Relaxed surfaces of Co4Ga3Ge (Im-3m)

Miller indices refer to the conventional cell with roughly a = 5.7 Å. A slab's termination, or an adsorbate's site, needn't be the most stable one. Unless it was free, the lattice is the bulk crystal's, which may come from another functional.

A (110) slab with C added as an adsorbate (CCo48Ga36Ge12, net moment 0.6 μB), relaxed in r2SCAN with the first 48 atoms held:
97
Lattice="5.786 8.0476 0 -5.786 8.0476 0 0 0 24.0737" pbc="T T F"
Ga 0 3.548 5.657
Ga -2.893 7.572 5.657
Ge 0 7.572 5.658
Ga 2.893 7.572 5.657
Ge -2.893 11.596 5.658
Ga 0 11.596 5.657
Ge 2.893 11.596 5.658
Ge 0 15.62 5.658
Co -1.447 5.555 5.784
Co 1.447 5.555 5.784
Co -4.34 9.579 5.784
Co -1.446 9.579 5.784
Co 1.446 9.579 5.784
Co 4.34 9.579 5.784
Co -1.447 13.603 5.784
Co 1.447 13.603 5.784
Ga 0 1.536 7.749
Ga -2.893 5.56 7.749
Ga 0 5.591 7.748
Ga 2.893 5.56 7.749
Ga -2.893 9.615 7.748
Ga 0 9.584 7.749
Ga 2.893 9.615 7.748
Ga 0 13.639 7.748
Co -1.433 3.56 7.814
Co 1.433 3.56 7.814
Co -4.326 7.584 7.814
Co -1.46 7.584 7.814
Co 1.46 7.584 7.814
Co 4.326 7.584 7.814
Co -1.433 11.608 7.814
Co 1.433 11.608 7.814
Ge 0 3.615 9.781
Co -1.447 5.627 9.781
Co 1.447 5.627 9.781
Ge -2.893 7.639 9.781
Ga 0 7.639 9.781
Ge 2.893 7.639 9.781
Co -4.34 9.651 9.781
Co -1.447 9.651 9.781
Co 1.447 9.651 9.781
Co 4.34 9.651 9.781
Ga -2.893 11.663 9.781
Ge 0 11.663 9.781
Ga 2.893 11.663 9.781
Co -1.447 13.675 9.781
Co 1.447 13.675 9.781
Ga 0 15.686 9.781
Ga 0 1.667 11.81
Co -1.433 3.677 11.787
Co 1.433 3.677 11.787
Ga -2.886 5.684 11.794
Ga 0 5.689 11.811
Ga 2.886 5.684 11.794
Co -4.335 7.701 11.773
Co -1.457 7.696 11.781
Co 1.457 7.696 11.781
Co 4.335 7.7 11.772
Ga -2.901 9.712 11.796
Ga 0 9.698 11.78
Ga 2.901 9.712 11.796
Co -1.442 11.725 11.767
Co 1.442 11.725 11.767
Ga 0 13.737 11.785
Co -1.431 9.754 13.743
Co 1.431 9.754 13.743
Co -1.456 5.736 13.794
Co 1.456 5.735 13.794
Ge 0 7.738 13.806
Ga -2.899 7.757 13.82
Ga 2.899 7.757 13.82
Co -4.336 9.807 13.804
Co 4.335 9.807 13.804
Ge -2.848 11.772 13.771
Ga 0 11.778 13.786
Ge 2.848 11.772 13.771
Co -1.443 13.802 13.752
Co 1.443 13.803 13.752
Ge 0 15.804 13.772
Ga 0 3.745 13.884
Co -4.413 7.783 15.679
Co -1.423 7.78 15.726
Co 1.423 7.78 15.726
Co 4.412 7.783 15.678
Co -1.451 11.792 15.689
Co 1.452 11.792 15.689
Co -1.705 3.787 15.775
Co 1.704 3.786 15.775
Ga 0 5.831 16.039
Ga -2.97 5.852 16.025
Ga 2.97 5.851 16.025
Ga -2.864 9.729 16.004
Ga 2.863 9.729 16.004
Ga 0 9.83 15.967
Ga 0 13.783 15.979
Ga -0.001 1.698 16.052
C 0 3.77 16.221

A (110) slab with C added as an adsorbate (CCo48Ga36Ge12, net moment 0.1 μB), relaxed in r2SCAN with the first 48 atoms held:
97
Lattice="5.786 8.0476 0 -5.786 8.0476 0 0 0 24.0737" pbc="T T F"
Ga 0 3.548 5.657
Ga -2.893 7.572 5.657
Ge 0 7.572 5.658
Ga 2.893 7.572 5.657
Ge -2.893 11.596 5.658
Ga 0 11.596 5.657
Ge 2.893 11.596 5.658
Ge 0 15.62 5.658
Co -1.447 5.555 5.784
Co 1.447 5.555 5.784
Co -4.34 9.579 5.784
Co -1.446 9.579 5.784
Co 1.446 9.579 5.784
Co 4.34 9.579 5.784
Co -1.447 13.603 5.784
Co 1.447 13.603 5.784
Ga 0 1.536 7.749
Ga -2.893 5.56 7.749
Ga 0 5.591 7.748
Ga 2.893 5.56 7.749
Ga -2.893 9.615 7.748
Ga 0 9.584 7.749
Ga 2.893 9.615 7.748
Ga 0 13.639 7.748
Co -1.433 3.56 7.814
Co 1.433 3.56 7.814
Co -4.326 7.584 7.814
Co -1.46 7.584 7.814
Co 1.46 7.584 7.814
Co 4.326 7.584 7.814
Co -1.433 11.608 7.814
Co 1.433 11.608 7.814
Ge 0 3.615 9.781
Co -1.447 5.627 9.781
Co 1.447 5.627 9.781
Ge -2.893 7.639 9.781
Ga 0 7.639 9.781
Ge 2.893 7.639 9.781
Co -4.34 9.651 9.781
Co -1.447 9.651 9.781
Co 1.447 9.651 9.781
Co 4.34 9.651 9.781
Ga -2.893 11.663 9.781
Ge 0 11.663 9.781
Ga 2.893 11.663 9.781
Co -1.447 13.675 9.781
Co 1.447 13.675 9.781
Ga 0 15.686 9.781
Ga 0.002 1.679 11.798
Co -1.453 3.68 11.773
Co 1.442 3.701 11.804
Ga -2.9 5.687 11.784
Ga -0.011 5.692 11.81
Ga 2.904 5.685 11.81
Co -4.339 7.717 11.772
Co -1.466 7.705 11.77
Co 1.453 7.68 11.8
Co 4.345 7.704 11.774
Ga -2.895 9.73 11.797
Ga 0.002 9.693 11.792
Ga 2.89 9.699 11.796
Co -1.427 11.725 11.768
Co 1.443 11.717 11.765
Ga 0.006 13.738 11.785
Co 1.449 13.792 13.749
Ga -0.044 3.751 13.842
Co -1.496 5.749 13.764
Co 1.446 5.746 13.829
Ge -0.048 7.727 13.817
Ga 2.932 7.729 13.837
Ga -2.915 7.768 13.806
Co 1.437 9.702 13.777
Co -4.334 9.834 13.783
Co -1.444 9.764 13.755
Co 4.341 9.763 13.756
Ge -2.842 11.79 13.822
Ga 0.024 11.754 13.793
Ge 2.871 11.752 13.774
Co -1.398 13.789 13.768
Ge 0.02 15.807 13.785
Co -1.588 3.694 15.706
Co 1.496 3.924 15.738
Co 1.397 7.573 15.733
Co -4.392 7.821 15.691
Co -1.471 7.829 15.722
Co 4.465 7.833 15.713
Co -1.404 11.732 15.71
Co 1.5 11.762 15.677
C 1.45 5.751 15.823
Ga 0.016 1.833 15.966
Ga -3.005 5.821 16.016
Ga 2.858 9.694 15.969
Ga -2.92 9.79 15.965
Ga 0.048 9.783 15.971
Ga 0.116 13.757 16.014
Ga -0.484 5.71 16.284
Ga 3.383 5.787 16.282

A (110) slab with C added as an adsorbate (CCo48Ga36Ge12, net moment 1.4 μB), relaxed in r2SCAN with the first 48 atoms held:
97
Lattice="5.786 8.0476 0 -5.786 8.0476 0 0 0 24.0737" pbc="T T F"
Ga 0 3.548 5.657
Ga -2.893 7.572 5.657
Ge 0 7.572 5.658
Ga 2.893 7.572 5.657
Ge -2.893 11.596 5.658
Ga 0 11.596 5.657
Ge 2.893 11.596 5.658
Ge 0 15.62 5.658
Co -1.447 5.555 5.784
Co 1.447 5.555 5.784
Co -4.34 9.579 5.784
Co -1.446 9.579 5.784
Co 1.446 9.579 5.784
Co 4.34 9.579 5.784
Co -1.447 13.603 5.784
Co 1.447 13.603 5.784
Ga 0 1.536 7.749
Ga -2.893 5.56 7.749
Ga 0 5.591 7.748
Ga 2.893 5.56 7.749
Ga -2.893 9.615 7.748
Ga 0 9.584 7.749
Ga 2.893 9.615 7.748
Ga 0 13.639 7.748
Co -1.433 3.56 7.814
Co 1.433 3.56 7.814
Co -4.326 7.584 7.814
Co -1.46 7.584 7.814
Co 1.46 7.584 7.814
Co 4.326 7.584 7.814
Co -1.433 11.608 7.814
Co 1.433 11.608 7.814
Ge 0 3.615 9.781
Co -1.447 5.627 9.781
Co 1.447 5.627 9.781
Ge -2.893 7.639 9.781
Ga 0 7.639 9.781
Ge 2.893 7.639 9.781
Co -4.34 9.651 9.781
Co -1.447 9.651 9.781
Co 1.447 9.651 9.781
Co 4.34 9.651 9.781
Ga -2.893 11.663 9.781
Ge 0 11.663 9.781
Ga 2.893 11.663 9.781
Co -1.447 13.675 9.781
Co 1.447 13.675 9.781
Ga 0 15.686 9.781
Ga 0 1.667 11.789
Co -1.441 3.686 11.775
Co 1.441 3.686 11.775
Ga -2.885 5.685 11.798
Ga 0 5.706 11.808
Ga 2.885 5.685 11.798
Co -4.347 7.7 11.765
Co -1.456 7.704 11.771
Co 1.456 7.704 11.771
Co 4.347 7.7 11.765
Ga -2.891 9.714 11.797
Ga 0 9.702 11.808
Ga 2.891 9.714 11.797
Co -1.448 11.716 11.784
Co 1.448 11.716 11.784
Ga 0 13.724 11.785
Co -1.444 13.765 13.745
Co 1.444 13.765 13.745
Ga 0 3.752 13.79
Co -1.436 5.808 13.807
Co 1.436 5.808 13.807
Ga -2.944 7.755 13.774
Ga 2.944 7.755 13.774
Co -1.444 9.736 13.795
Co 1.444 9.736 13.795
Co -4.345 9.792 13.756
Co 4.345 9.792 13.756
Ge -2.898 11.773 13.817
Ga 0 11.759 13.819
Ge 2.898 11.773 13.817
Ge 0 15.795 13.783
Ge 0 7.767 13.88
Co -1.462 3.78 15.683
Co 1.462 3.78 15.683
Co -4.413 7.774 15.682
Co 4.413 7.774 15.682
Co -1.499 11.785 15.731
Co 1.499 11.785 15.731
Co -1.666 7.804 15.791
Co 1.666 7.804 15.791
Ga 0 1.797 15.984
Ga 0 5.683 16.023
Ga -2.955 5.776 16.018
Ga 2.955 5.776 16.018
Ga 0 9.889 16
Ga 0 13.772 15.96
Ga -2.993 9.804 16.051
Ga 2.993 9.804 16.051
C 0 7.793 16.302

A (110) slab with CH3 added as an adsorbate (CCo48Ga36Ge12H3, net moment 0.2 μB), relaxed in r2SCAN with the first 48 atoms held:
100
Lattice="5.786 8.0476 0 -5.786 8.0476 0 0 0 24.0737" pbc="T T F"
Ga 0 3.548 5.657
Ga -2.893 7.572 5.657
Ge 0 7.572 5.658
Ga 2.893 7.572 5.657
Ge -2.893 11.596 5.658
Ga 0 11.596 5.657
Ge 2.893 11.596 5.658
Ge 0 15.62 5.658
Co -1.447 5.555 5.784
Co 1.447 5.555 5.784
Co -4.34 9.579 5.784
Co -1.446 9.579 5.784
Co 1.446 9.579 5.784
Co 4.34 9.579 5.784
Co -1.447 13.603 5.784
Co 1.447 13.603 5.784
Ga 0 1.536 7.749
Ga -2.893 5.56 7.749
Ga 0 5.591 7.748
Ga 2.893 5.56 7.749
Ga -2.893 9.615 7.748
Ga 0 9.584 7.749
Ga 2.893 9.615 7.748
Ga 0 13.639 7.748
Co -1.433 3.56 7.814
Co 1.433 3.56 7.814
Co -4.326 7.584 7.814
Co -1.46 7.584 7.814
Co 1.46 7.584 7.814
Co 4.326 7.584 7.814
Co -1.433 11.608 7.814
Co 1.433 11.608 7.814
Ge 0 3.615 9.781
Co -1.447 5.627 9.781
Co 1.447 5.627 9.781
Ge -2.893 7.639 9.781
Ga 0 7.639 9.781
Ge 2.893 7.639 9.781
Co -4.34 9.651 9.781
Co -1.447 9.651 9.781
Co 1.447 9.651 9.781
Co 4.34 9.651 9.781
Ga -2.893 11.663 9.781
Ge 0 11.663 9.781
Ga 2.893 11.663 9.781
Co -1.447 13.675 9.781
Co 1.447 13.675 9.781
Ga 0 15.686 9.781
Ga 0 1.659 11.792
Co -1.447 3.681 11.779
Co 1.447 3.681 11.779
Ga -2.888 5.694 11.795
Ga 0 5.69 11.789
Ga 2.888 5.694 11.795
Co -4.326 7.712 11.783
Co -1.447 7.702 11.787
Co 1.447 7.702 11.787
Co 4.326 7.712 11.783
Ga -2.887 9.716 11.793
Ga 0 9.714 11.792
Ga 2.887 9.716 11.793
Co -1.439 11.734 11.782
Co 1.439 11.734 11.782
Ga 0 13.753 11.787
Ga 0 3.698 13.795
Co -1.427 5.738 13.776
Co 1.427 5.738 13.776
Ge 0 7.748 13.803
Ga -2.868 7.758 13.847
Ga 2.868 7.758 13.847
Co -4.333 9.761 13.762
Co -1.442 9.768 13.767
Co 1.442 9.768 13.767
Co 4.333 9.761 13.762
Ge -2.88 11.777 13.791
Ga 0 11.806 13.81
Ge 2.88 11.777 13.791
Co -1.45 13.829 13.751
Co 1.45 13.829 13.751
Ge 0 15.812 13.819
Co -1.504 3.739 15.7
Co 1.504 3.739 15.7
Co -1.503 11.837 15.696
Co 1.503 11.837 15.696
Co -4.362 7.785 15.754
Co -1.332 7.84 15.778
Co 1.332 7.84 15.778
Co 4.362 7.785 15.754
Ga 0 5.647 15.913
Ga -2.88 5.807 15.936
Ga 2.88 5.807 15.936
Ga 0 9.953 15.926
Ga 0 1.78 15.97
Ga -2.871 9.769 16
Ga 2.871 9.769 16
Ga 0 13.786 15.96
C 0 7.155 17.489
H -0.888 7.746 17.779
H 0.888 7.746 17.779
H 0 6.276 18.142

A (110) slab with CH3 added as an adsorbate (CCo48Ga36Ge12H3), relaxed in r2SCAN with the first 48 atoms held:
100
Lattice="5.786 8.0476 0 -5.786 8.0476 0 0 0 24.0737" pbc="T T F"
Ga 0 3.548 5.657
Ga -2.893 7.572 5.657
Ge 0 7.572 5.658
Ga 2.893 7.572 5.657
Ge -2.893 11.596 5.658
Ga 0 11.596 5.657
Ge 2.893 11.596 5.658
Ge 0 15.62 5.658
Co -1.447 5.555 5.784
Co 1.447 5.555 5.784
Co -4.34 9.579 5.784
Co -1.446 9.579 5.784
Co 1.446 9.579 5.784
Co 4.34 9.579 5.784
Co -1.447 13.603 5.784
Co 1.447 13.603 5.784
Ga 0 1.536 7.749
Ga -2.893 5.56 7.749
Ga 0 5.591 7.748
Ga 2.893 5.56 7.749
Ga -2.893 9.615 7.748
Ga 0 9.584 7.749
Ga 2.893 9.615 7.748
Ga 0 13.639 7.748
Co -1.433 3.56 7.814
Co 1.433 3.56 7.814
Co -4.326 7.584 7.814
Co -1.46 7.584 7.814
Co 1.46 7.584 7.814
Co 4.326 7.584 7.814
Co -1.433 11.608 7.814
Co 1.433 11.608 7.814
Ge 0 3.615 9.781
Co -1.447 5.627 9.781
Co 1.447 5.627 9.781
Ge -2.893 7.639 9.781
Ga 0 7.639 9.781
Ge 2.893 7.639 9.781
Co -4.34 9.651 9.781
Co -1.447 9.651 9.781
Co 1.447 9.651 9.781
Co 4.34 9.651 9.781
Ga -2.893 11.663 9.781
Ge 0 11.663 9.781
Ga 2.893 11.663 9.781
Co -1.447 13.675 9.781
Co 1.447 13.675 9.781
Ga 0 15.686 9.781
Ga 0.005 1.66 11.791
Co -1.434 3.68 11.778
Co 1.449 3.684 11.781
Ga -2.893 5.681 11.791
Ga -0.003 5.698 11.795
Ga 2.893 5.701 11.79
Co -4.333 7.698 11.784
Co -1.453 7.697 11.783
Co 1.448 7.713 11.782
Co 4.338 7.713 11.782
Ga -2.893 9.714 11.794
Ga -0.005 9.707 11.791
Ga 2.893 9.713 11.795
Co -1.449 11.731 11.781
Co 1.434 11.727 11.778
Ga 0.003 13.745 11.794
Co -1.438 13.829 13.75
Ga 0.021 3.732 13.805
Co -1.465 5.724 13.78
Co 1.439 5.781 13.75
Ga -2.893 7.739 13.81
Ge -0.026 7.749 13.836
Ga 2.893 7.77 13.834
Co -4.341 9.755 13.766
Co -1.444 9.753 13.766
Co 1.431 9.771 13.765
Co 4.354 9.773 13.766
Ge 2.892 11.737 13.785
Ge -2.892 11.8 13.797
Ga -0.02 11.779 13.805
Co 1.465 13.772 13.78
Ge 0.025 15.797 13.834
Co -1.458 3.726 15.719
Co 1.487 3.8 15.693
Co 1.382 7.787 15.748
Co 4.405 7.788 15.748
Co -1.485 11.846 15.693
Co 1.457 11.775 15.718
Co -4.289 7.822 15.785
Co -1.498 7.822 15.787
Ga -2.893 5.707 15.92
Ga 0.001 5.733 15.949
Ga -2.893 9.877 15.915
Ga 0.045 1.786 16.001
Ga 2.895 5.824 15.976
Ga 2.892 9.743 15.968
Ga -0.042 9.833 16.001
Ga 0 13.781 15.951
C -2.892 7.157 17.515
H -3.782 7.753 17.787
H -2.003 7.756 17.785
H -2.889 6.291 18.185
